Relaxed surfaces of La6Se6S20Hf10In (C2/m)

Miller indices refer to the conventional cell with roughly a = 6.2 Å, b = 17.9 Å, c = 19.1 Å, beta = 89.7°. A slab's termination, or an adsorbate's site, needn't be the most stable one. Unless it was free, the lattice is the bulk crystal's, which may come from another functional.

A (001) slab (20 Hf, 2 In, 12 La, 40 S and 12 Se atoms), relaxed in r2SCAN:
86
Lattice="9.4856 0 0 -4.0115 11.6668 0 0 0 34.7655" pbc="T T F"
In -3.989 11.602 8.09
S 5.458 0.677 10.121
S 8.844 1.857 10.145
S 2.75 3.002 10.13
S 6.131 4.215 10.129
S 0.049 5.385 10.125
S 3.447 6.52 10.122
S 0.757 8.86 10.115
S 4.136 10.071 10.107
S -1.975 11.23 10.108
S -2.657 7.725 10.154
Hf 2.079 4.965 11.55
Hf 7.449 0.332 11.646
Hf 4.794 2.628 11.555
Hf 8.159 3.855 11.562
Hf 5.469 6.175 11.598
Hf -0.619 7.347 11.593
Hf 2.78 8.471 11.567
Hf -3.327 9.683 11.598
Hf 0.081 10.795 11.571
Hf 1.387 1.504 11.651
S 3.46 1.094 13.119
S 4.086 4.578 13.104
S -1.976 5.762 13.101
S 1.44 6.929 13.103
S 2.072 10.401 13.12
S 5.495 11.586 13.128
S 6.825 2.306 13.175
S 0.68 3.457 13.173
S 4.81 8.123 13.172
S -1.31 9.279 13.174
La -0.546 1.588 15.427
La -2.55 7.415 15.423
La 5.184 3.352 15.546
La 1.326 5.289 15.55
La 3.188 9.188 15.556
La -0.68 11.117 15.554
Se 6.154 0.465 16.178
Se 2.341 2.416 16.177
Se 7.967 4.411 16.245
Se 4.147 6.297 16.175
Se 0.338 8.246 16.175
Se -3.519 10.239 16.252
Se -0.487 1.422 18.52
Se 6.987 7.261 18.514
Se 5.139 3.417 18.588
Se 1.325 5.368 18.588
Se 3.131 9.254 18.591
Se -0.679 11.204 18.59
La 6.154 0.545 19.216
La 2.295 2.481 19.219
La 4.148 6.383 19.212
La 0.281 8.312 19.209
La -1.46 4.246 19.339
La -3.467 10.085 19.343
S 6.799 2.377 21.592
S 0.655 3.528 21.591
S 4.02 4.74 21.646
S -2.027 5.915 21.638
S 1.396 7.099 21.646
S 4.778 8.221 21.592
S -1.341 9.377 21.593
S 9.455 0.071 21.664
S 3.394 1.256 21.662
S 2.028 10.571 21.662
Hf 6.093 4.33 23.114
Hf 0.03 5.501 23.119
Hf 5.401 0.869 23.216
Hf -0.679 1.978 23.203
Hf 2.686 3.205 23.21
Hf 3.388 6.705 23.194
Hf 6.795 7.817 23.167
Hf 0.689 9.029 23.199
Hf 4.087 10.153 23.173
Hf -2.001 11.325 23.167
S 7.431 0.448 24.641
S 1.349 1.619 24.636
S 4.73 2.832 24.636
S -1.364 3.977 24.621
S 2.022 5.156 24.645
S -3.361 9.776 24.611
S 0.021 10.98 24.643
S 5.444 6.27 24.658
S -0.668 7.43 24.658
S 2.712 8.64 24.651
In -2.028 5.898 26.676

A (001) slab (10 Hf, 1 In, 6 La, 20 S and 6 Se atoms), relaxed in r2SCAN with the first 17 atoms held:
43
Lattice="6.1686 0 0 3.0843 8.9701 0 0 0 32.4699" pbc="T T F"
La 4.491 0 13.131
La 1.598 2.973 13.258
La 4.682 5.997 13.258
Se 4.646 3.001 13.878
Se 7.73 5.969 13.878
Se 1.506 0 13.953
Se 4.663 0 16.221
Se 1.522 3.001 16.296
Se 4.607 5.969 16.296
La 4.571 2.973 16.916
La 7.655 5.997 16.916
La 1.678 0 17.044
S 3.038 1.778 19.294
S 6.122 7.192 19.294
S 6.082 0 19.351
S 6.076 3.627 19.365
S 2.991 5.343 19.365
S 1.085 1.801 7.837
S 4.211 3.591 7.831
S 7.295 5.379 7.831
S 4.17 7.169 7.837
S 4.182 0 7.864
Hf 2.093 0 9.259
Hf 5.193 1.797 9.309
Hf 2.143 3.581 9.264
Hf 5.228 5.389 9.264
Hf 8.277 7.173 9.309
S 0.078 0 10.814
S 6.25 3.618 10.818
S 3.165 5.352 10.818
S 3.129 1.769 10.875
S 6.213 7.201 10.875
Hf 0.977 1.809 20.832
Hf 4.061 7.161 20.832
Hf 4.066 0 20.866
Hf 4.009 3.589 20.91
Hf 7.093 5.381 20.91
S 1.977 0 22.336
S 5.085 1.781 22.369
S 1.95 3.583 22.356
S 5.035 5.387 22.356
S 8.17 7.189 22.369
In 6.106 0 24.342

A (201) slab (40 Hf, 4 In, 24 La, 80 S and 24 Se atoms), relaxed in r2SCAN:
172
Lattice="17.9403 0 0 8.9701 19.3538 0 0 0 29.558" pbc="T T F"
S 3.59 5.681 7.323
S 14.351 5.681 7.323
S 7.157 5.802 7.383
S 10.783 5.802 7.383
S 17.94 6.227 7.661
Hf 5.398 4.758 8.676
Hf 12.542 4.758 8.676
Hf 8.97 4.858 8.681
Hf 16.152 4.855 8.718
Hf 19.728 4.855 8.718
S 17.94 3.193 9.3
S 3.566 3.062 9.411
S 7.236 3.071 9.403
S 10.704 3.071 9.403
S 14.374 3.062 9.411
In 17.94 8.08 9.774
Se 12.017 16.868 10.056
Se 23.864 16.868 10.056
Se 17.94 17.019 10.093
La 15.009 16.339 10.228
La 20.872 16.339 10.228
La 8.97 16.107 10.318
Se 8.97 19.1 10.367
La 8.97 0.724 10.499
Se 14.947 19.254 10.504
Se 20.934 19.254 10.504
La 2.996 0.465 10.65
La 14.944 0.465 10.65
S 14.323 13.502 10.685
S 21.557 13.502 10.685
S 5.362 5.929 10.793
S 12.578 5.929 10.793
S 8.97 5.976 10.836
S 16.136 6.019 10.841
S 19.745 6.019 10.841
S 17.94 13.654 10.896
S 7.197 13.748 10.989
S 10.743 13.748 10.989
Hf 7.151 4.347 11.74
Hf 10.789 4.347 11.74
Hf 17.94 4.336 11.741
Hf 3.544 4.341 11.779
Hf 14.396 4.341 11.779
Hf 12.573 12.215 11.989
Hf 23.308 12.215 11.989
Hf 16.141 12.28 11.999
Hf 19.74 12.28 11.999
Hf 8.97 12.279 12.083
S 1.767 2.628 12.41
S 16.174 2.628 12.41
S 5.35 2.725 12.491
S 8.97 2.746 12.503
S 12.591 2.725 12.491
S 7.187 10.571 12.476
S 10.753 10.571 12.476
S 14.37 10.551 12.459
S 17.94 10.588 12.465
S 21.511 10.551 12.459
La 11.909 15.863 12.961
La 23.972 15.863 12.961
La 17.94 15.705 13.09
Se 14.93 16.425 13.123
Se 20.951 16.425 13.123
Se 8.97 16.537 13.207
La 17.94 0.239 13.341
In 8.97 8.072 13.349
Se 17.94 18.8 13.391
La 6 0.095 13.547
La 11.94 0.095 13.547
Se 11.968 18.836 13.464
Se 23.912 18.836 13.464
S 3.581 5.636 13.932
S 7.175 5.649 13.912
S 10.765 5.649 13.912
S 14.36 5.636 13.932
S 17.94 5.603 13.919
S 12.623 13.305 14.137
S 23.257 13.305 14.137
S 8.97 13.323 14.194
S 16.175 13.331 14.17
S 19.706 13.331 14.17
Hf 16.136 3.96 14.606
Hf 19.745 3.96 14.606
Hf 8.97 4.041 14.657
Hf 5.349 4.055 14.675
Hf 12.591 4.055 14.675
Hf 14.319 11.52 14.883
Hf 17.94 11.534 14.901
Hf 21.561 11.52 14.883
Hf 7.166 11.615 14.953
Hf 10.775 11.615 14.953
S 7.204 2.244 15.388
S 10.736 2.244 15.388
S 3.653 2.27 15.421
S 14.287 2.27 15.421
S 17.94 2.252 15.364
S 5.39 9.939 15.626
S 12.551 9.939 15.626
S 16.145 9.926 15.646
S 19.735 9.926 15.646
S 8.97 9.972 15.639
La 14.971 15.48 16.011
La 20.91 15.48 16.011
Se 11.968 16.093 16.094
Se 23.912 16.093 16.094
In 17.94 7.503 16.209
La 8.97 15.336 16.217
Se 17.94 16.128 16.167
Se 8.97 18.392 16.351
Se 14.93 18.504 16.435
Se 20.951 18.504 16.435
La 17.94 19.224 16.468
La 11.909 19.066 16.597
La 23.972 19.066 16.597
S 5.4 5.024 17.099
S 8.97 4.987 17.093
S 12.54 5.024 17.099
S 16.157 5.004 17.082
S 19.723 5.004 17.082
S 14.32 12.85 17.067
S 17.94 12.829 17.055
S 21.561 12.85 17.067
S 7.203 12.947 17.148
S 10.737 12.947 17.148
Hf 17.94 3.296 17.475
Hf 7.17 3.295 17.559
Hf 10.77 3.295 17.559
Hf 3.603 3.36 17.569
Hf 14.337 3.36 17.569
Hf 5.426 11.234 17.779
Hf 8.97 11.239 17.817
Hf 12.514 11.234 17.779
Hf 16.122 11.228 17.818
Hf 19.759 11.228 17.818
S 1.773 1.827 18.569
S 16.168 1.827 18.569
S 8.97 1.921 18.662
S 7.166 9.556 18.717
S 10.774 9.556 18.717
S 17.94 9.599 18.722
S 14.332 9.646 18.765
S 21.548 9.646 18.765
S 5.353 2.073 18.873
S 12.587 2.073 18.873
La 11.966 15.109 18.908
La 23.915 15.109 18.908
La 17.94 14.851 19.059
Se 14.947 15.675 19.054
Se 20.934 15.675 19.054
Se 8.97 15.829 19.191
La 8.97 18.821 19.24
La 15.009 18.59 19.33
La 20.872 18.59 19.33
Se 17.94 17.909 19.465
Se 12.017 18.061 19.502
Se 23.864 18.061 19.502
In 8.97 7.495 19.784
S 12.537 12.513 20.147
S 23.344 12.513 20.147
S 16.206 12.504 20.155
S 19.674 12.504 20.155
S 8.97 12.382 20.258
Hf 7.182 10.72 20.84
Hf 10.758 10.72 20.84
Hf 17.94 10.716 20.877
Hf 14.368 10.817 20.882
Hf 21.512 10.817 20.882
S 8.97 9.348 21.897
S 16.127 9.773 22.176
S 19.754 9.773 22.176
S 5.381 9.894 22.235
S 12.56 9.894 22.235

A (15-1) slab (40 Hf, 4 In, 24 La, 80 S and 24 Se atoms), relaxed in r2SCAN with the first 78 atoms held:
172
Lattice="17.8405 0 0 5.4361 19.3851 0 0 0 29.7165" pbc="T T F"
Hf 17.878 12.443 12.143
Hf 7.22 12.525 12.138
Hf 10.797 12.486 12.128
Hf 14.358 12.524 12.14
Hf 3.615 12.441 12.159
Se 12.701 0.139 12.483
S 17.941 3.222 12.65
Se 11.311 17.131 12.593
S 3.656 3.14 12.708
S 10.776 3.144 12.681
S 7.251 3.202 12.684
S 14.412 3.211 12.717
S 5.447 10.86 12.924
S 8.986 10.889 12.932
S 12.571 10.863 12.904
S 16.099 10.862 12.939
S 19.669 10.862 12.942
La 22.245 16.351 13.05
La 5.726 0.781 13.183
Se 22.296 19.358 13.485
In 7.228 8.428 13.561
Se 15.437 16.882 13.638
La 8.73 16.075 13.94
La 10.052 0.504 14.073
S 1.885 5.992 14.219
S 5.47 5.967 14.191
S 9.01 5.996 14.199
S 12.628 5.994 14.181
S 16.198 5.994 14.184
S 17.885 13.645 14.406
S 7.205 13.654 14.439
S 10.8 13.716 14.415
S 21.521 13.711 14.442
S 14.356 13.634 14.473
Se 8.582 19.109 14.529
Se 19.596 16.717 14.64
Hf 7.236 4.331 14.984
Hf 17.939 4.331 14.982
Hf 3.659 4.37 14.995
Hf 10.841 4.415 14.964
Hf 14.419 4.412 14.98
La 14.239 0.331 15.121
La 12.726 16.019 15.061
Hf 12.546 11.938 15.203
Hf 16.124 11.935 15.219
Hf 5.465 11.98 15.188
Hf 9.026 12.018 15.2
Hf 19.729 12.019 15.198
Se 12.805 19.018 15.543
S 5.444 2.638 15.741
S 1.919 2.696 15.744
S 12.609 2.716 15.71
Se 5.979 16.625 15.653
S 16.165 2.634 15.768
S 9.08 2.705 15.777
S 3.654 10.383 15.992
S 7.239 10.357 15.964
S 10.767 10.356 15.999
S 14.337 10.356 16.002
S 17.955 10.354 15.984
La 16.913 15.845 16.11
La 0.394 0.275 16.243
Se 16.964 18.852 16.545
In 19.737 7.922 16.621
Se 10.105 16.377 16.698
La 21.239 15.569 17
La 4.72 -0.002 17.133
S 7.296 5.488 17.241
S 10.866 5.488 17.244
S 3.678 5.49 17.259
S 14.394 5.486 17.279
S 17.978 5.461 17.251
S 9.024 13.128 17.533
S 12.552 13.139 17.466
S 19.713 13.148 17.499
S 5.468 13.21 17.475
S 16.188 13.205 17.502
Se 21.09 18.604 17.589
S 17.937 14.532 7.828
S 21.439 14.975 8.21
S 10.719 14.946 8.322
La 19.104 17.141 8.292
S 7.246 15.054 8.446
S 14.3 15.036 8.466
Se 13.585 0.745 8.594
Hf 16.089 13.454 9.224
La 5.381 17.11 9.231
Hf 5.41 13.41 9.252
Hf 8.974 13.386 9.347
Hf 19.691 13.394 9.279
Hf 12.518 13.5 9.333
Se 17.888 0.612 9.495
S 3.615 11.682 9.642
S 7.16 11.689 9.635
S 14.322 11.746 9.631
Se 16.606 17.56 9.641
S 10.785 11.689 9.662
S 17.88 11.705 9.703
La 9.58 16.906 10.171
La 11.159 1.034 10.261
Se 4.261 0.379 10.504
S 10.829 5.832 10.622
S 3.692 5.854 10.643
S 14.323 5.974 10.692
In 12.555 8.292 10.677
Se 20.673 17.406 10.736
S 17.958 6.105 10.785
La 15.377 0.983 10.974
S 7.237 6.281 11.032
La 14.118 16.651 10.983
Se 8.539 0.23 11.432
S 5.399 14.22 11.486
S 16.127 14.321 11.477
S 19.715 14.225 11.555
S 9.009 14.316 11.56
S 12.563 14.268 11.611
Se 7.013 17.202 11.681
La 1.739 0.8 11.987
Hf 5.456 4.916 12.011
Hf 8.999 4.936 12.047
Hf 1.883 4.987 11.993
Hf 16.185 5.004 12.007
Hf 12.595 4.842 12.056
La 18.038 16.517 12.131
Se 14.249 16.254 17.692
Hf 5.492 3.917 17.944
Hf 1.85 3.829 18.01
Hf 12.59 3.842 17.971
Hf 9.071 3.864 17.963
Hf 16.164 3.862 17.987
Hf 17.946 11.425 18.136
Hf 14.406 11.512 18.12
Hf 10.781 11.347 18.182
Hf 3.661 11.431 18.177
Hf 7.238 11.361 18.19
La 7.379 15.551 18.226
La 14.294 19.16 18.24
S 7.174 2.066 18.443
S 10.849 1.973 18.475
S 14.392 2.074 18.493
Se 7.591 18.523 18.545
S 17.933 2.027 18.607
Se 18.56 16.146 18.56
S 3.688 2.151 18.67
La 11.577 15.467 18.988
La 18.46 18.953 19.056
S 19.721 10.1 19.175
S 9.007 10.259 19.41
S 16.131 10.32 19.409
In 14.297 8.005 19.498
S 12.652 10.428 19.512
S 5.432 10.463 19.517
Se 11.703 18.32 19.539
Se 4.888 15.975 19.698
La 22.87 18.824 20.035
S 12.533 4.426 20.533
S 5.558 4.564 20.454
S 16.09 4.609 20.495
S 1.895 4.674 20.534
S 9.037 4.356 20.557
Se 9.194 15.718 20.665
Hf 7.247 2.645 20.772
Hf 10.798 2.558 20.775
Hf 14.382 2.766 20.783
Hf 17.93 2.966 20.814
Hf 3.676 2.997 20.9
La 9.274 18.631 21.04
S 8.98 0.92 21.278
S 12.657 1.064 21.557
S 1.845 1.282 21.669
S 16.217 1.383 21.842
S 5.355 1.553 22.095

A (151) slab (40 Hf, 4 In, 24 La, 80 S and 24 Se atoms), relaxed in r2SCAN with the first 66 atoms held:
172
Lattice="17.8405 0 0 -5.2282 19.3658 0 0 0 28.9928" pbc="T T F"
La 0.394 3.526 12.335
La 2.062 19.064 12.364
S -3.459 16.623 12.521
S 7.22 16.604 12.493
S 0.136 16.674 12.479
S 10.856 16.678 12.506
S 3.691 16.615 12.56
Se 0.543 0.46 12.734
Se 11.528 2.855 12.876
Hf -1.673 7.503 12.919
Hf 1.904 7.463 12.922
Hf 5.509 7.536 12.876
Hf 9.086 7.539 12.892
Hf 12.607 7.463 12.92
La 4.72 3.545 13.266
In 14.404 11.388 13.34
La 6.248 19.23 13.414
Se 4.669 0.554 13.804
Hf 1.882 15.236 13.788
Hf 5.459 15.239 13.804
Hf -1.639 15.312 13.76
Hf 9.064 15.312 13.759
Hf 12.641 15.272 13.761
Se 15.654 2.949 13.946
S 7.277 6.161 14.12
S 0.112 6.097 14.174
S 10.832 6.101 14.202
S 3.748 6.171 14.187
S 14.428 6.152 14.159
La 8.906 3.712 14.316
La 10.574 19.249 14.346
S -1.655 9.281 14.713
S 1.964 9.274 14.697
S 5.534 9.275 14.7
S 9.062 9.285 14.734
S 12.646 9.252 14.715
Se 8.827 0.714 14.807
Se 2.037 3.182 14.936
S -3.426 13.977 15.01
S 0.102 13.987 15.044
S 3.672 13.988 15.047
S 7.291 13.981 15.03
S 10.831 14.01 15.028
La 1.958 0.185 15.427
La 12.902 4.013 15.398
S 12.644 17.161 15.542
S -1.641 17.102 15.623
S 1.888 17.091 15.556
S 9.049 17.11 15.584
S 5.524 17.166 15.569
Se 13.051 0.947 15.797
Se 6.196 3.342 15.939
Hf 0.177 8.024 15.939
Hf 3.754 8.026 15.955
Hf 7.275 7.95 15.983
Hf 10.836 7.99 15.982
Hf 14.412 7.95 15.985
La -0.612 4.032 16.329
In 9.072 11.875 16.403
La 6.144 0.352 16.477
Hf 3.732 15.799 16.822
Hf 7.309 15.759 16.824
Hf 10.87 15.799 16.824
Se 17.177 1.041 16.867
Hf -3.45 15.723 16.851
Hf 0.127 15.726 16.867
Se 8.242 2.045 8.005
S 5.469 6.206 8.251
S 9.016 7.482 8.272
S -1.589 7.663 8.286
S 12.654 7.982 8.36
S 2.002 7.949 8.486
La 3.043 18.48 8.605
Se 12.569 2.025 8.906
S 1.928 15.789 9.046
S 5.44 16.217 9.241
S 12.538 16.246 9.33
S 9.05 16.288 9.375
S -1.681 16.372 9.432
La 5.823 3.094 9.461
La 7.238 18.553 9.61
Hf 10.887 7.205 9.814
Hf 14.421 7.206 9.816
Se 0.584 19.362 9.753
Se 16.777 2.242 9.934
Hf 3.698 6.844 9.895
Hf 7.348 6.768 9.864
Hf 0.114 7.098 9.906
In 2.006 10.42 9.912
La 10.057 2.927 10.155
La 11.491 18.778 10.507
Hf 7.244 15.029 10.723
Hf -3.47 15.145 10.676
Hf 0.088 15.104 10.672
Hf 3.679 15.066 10.73
Hf 10.809 15.056 10.772
Se 9.907 0.032 10.85
Se 3.226 2.424 10.862
S 12.651 5.685 10.893
S 1.889 5.622 11.011
S 9.195 5.615 11.1
S 16.166 5.638 11.06
La 14.242 3.105 11.163
S 5.497 5.507 11.279
La -1.844 18.807 11.346
S 7.281 8.659 11.426
S 3.737 8.734 11.494
S 0.148 8.845 11.589
S 10.852 8.845 11.586
S 14.394 8.837 11.61
S -1.682 13.636 11.661
S 1.873 13.632 11.735
S 5.436 13.589 11.699
S 9.009 13.594 11.71
S 12.636 13.603 11.706
Se 14.128 0.168 11.836
Se 7.394 2.688 11.925
S 1.864 6.426 16.937
Se 10.415 3.459 17.021
S 5.519 6.342 16.995
S 9.081 6.43 16.965
S 12.625 6.443 17.097
S -1.622 6.557 17.139
La 3.535 4.173 17.451
La 10.421 0.486 17.578
Se 3.484 1.228 17.847
Se 14.672 3.653 17.941
S 0.238 9.435 18.085
S 10.771 9.508 18.087
S 14.422 9.559 18.089
S 1.944 14.379 18.127
S 5.516 14.392 18.114
S 9.087 14.436 18.136
S 12.615 14.399 18.134
S 3.721 9.264 18.246
S 7.228 9.33 18.189
S -1.664 14.426 18.179
La 7.716 4.27 18.278
La 14.461 0.719 18.574
Se 7.783 1.434 18.734
S -3.464 17.555 18.719
S 0.169 17.572 18.682
S 7.311 17.611 18.693
S 3.732 17.542 18.798
S 10.863 17.567 18.835
Se 0.944 3.78 18.942
Hf 9.077 7.813 18.929
Hf 12.614 8.034 18.897
Hf 5.494 7.609 19.005
Hf 1.923 7.693 18.98
Hf -1.653 8.074 18.983
La 0.807 0.893 19.331
La 12.148 4.456 19.295
In 3.709 12.697 19.766
Hf 1.924 16.093 19.842
Hf 5.536 16.09 19.843
Se 11.997 1.637 19.899
Hf 12.62 16.013 19.931
Hf -1.612 16.135 19.891
Hf 9.079 16.061 19.937
S 3.668 6.223 19.989
S 7.349 6.434 20.201
S 14.36 6.683 20.238
La 16.359 4.558 20.273
S 10.909 6.86 20.378
S 0.035 7.075 20.569
Se 16.268 1.677 20.834
S 3.74 15.105 21.232
S 10.833 15.304 21.401
S 0.178 15.552 21.422
S -3.397 15.629 21.471
S 7.264 15.599 21.467
